Computed properties of Hf3Fe4Al (R-3m)

This crystal was built from Hf3Ru4Al (R-3m; itself a constructed crystal) by replacing Ru by Fe.

Method
The geometry is from r2SCAN (our DFT code, 500 eV cutoff) under symmetry constraints. Single-point runs followed with LAK (VASP). Values from PBEsol (our DFT code) and the machine-learned potential PET-OMat-S follow a separate relaxation.

Computing times, on virtual CPUs of a shared AMD EPYC server
Method | k-points | One run
r2SCAN (our DFT code) | 9×9×9 | 79 s on 1 CPU
PBEsol (our DFT code) | 9×9×9 | 60 s on 1 CPU
v2-sregTM (VASP) | 9×9×9 | not given
LAK (VASP) | 9×9×9 | not given
PET-OMat-S | n/a | under 1 s on 1 CPU
PBEsol+DMFT (w2dynamics) | 10×10×10 | not given
One run is the wall time to compute the 8-atom cell from scratch, at fixed geometry with those k-points, plus any analysis of its bands, orbitals and charges, which differs between methods. DMFT's k-points and times are for primitive cells, which can have fewer atoms, and one run covers its bands and all the iterations of its loop.

The properties listed below are for a state with no moment on Fe. The density of states is a broadened average over interpolated bands, and can be 20% or more from the value at the Fermi level itself.

Properties
Property | r2SCAN | PBEsol | PET-OMat-S | LAK
Formation energy (eV/atom) | −0.136 | −0.367 | −0.350 | n/a
Volume per atom (Å³) | 14.25 | 14.00 | 14.46 | n/a
Bulk modulus (GPa) | 186 | 188 | 169 | n/a
Density of states at E_F (states/eV per atom) | 0.65 | 0.89 | n/a | 0.54
Shear modulus (GPa) | 104 | 97 | 87 | n/a
Debye temperature from elasticity (K) | 412 | 397 | 377 | n/a
Highest phonon at Γ (cm⁻¹) | n/a | 298 | 285 | n/a

It has no band gap in r2SCAN, and the states at the Fermi level are mainly Fe d. Dynamical mean-field theory (PBEsol+DMFT in w2dynamics; U = 6.6 eV and J = 0.82 eV on Fe d) describes the paramagnet at 600 K. Such results depend on U and J. The paramagnet is a Fermi liquid. It has a mass enhancement of 1.3 and no large unscreened d moment.

Stability
At 0 K, PBEsol finds no imaginary vibration at the zone centre.

Structure
The crystal is trigonal (R-3m). Its primitive cell in POSCAR format:
Hf3Fe4Al
1.0
-2.1572 3.7364 0
2.1572 3.7364 0
-2.1572 -1.2455 -7.0698
Al Fe Hf
1 4 3
Direct
0.5 0 0.5
0.1243 0.7513 0.627
0.8757 0.2487 0.373
0.3759 0.2482 0.8723
0.6241 0.7518 0.1277
0 0 0
0.2446 0.5108 0.2662
0.7554 0.4892 0.7338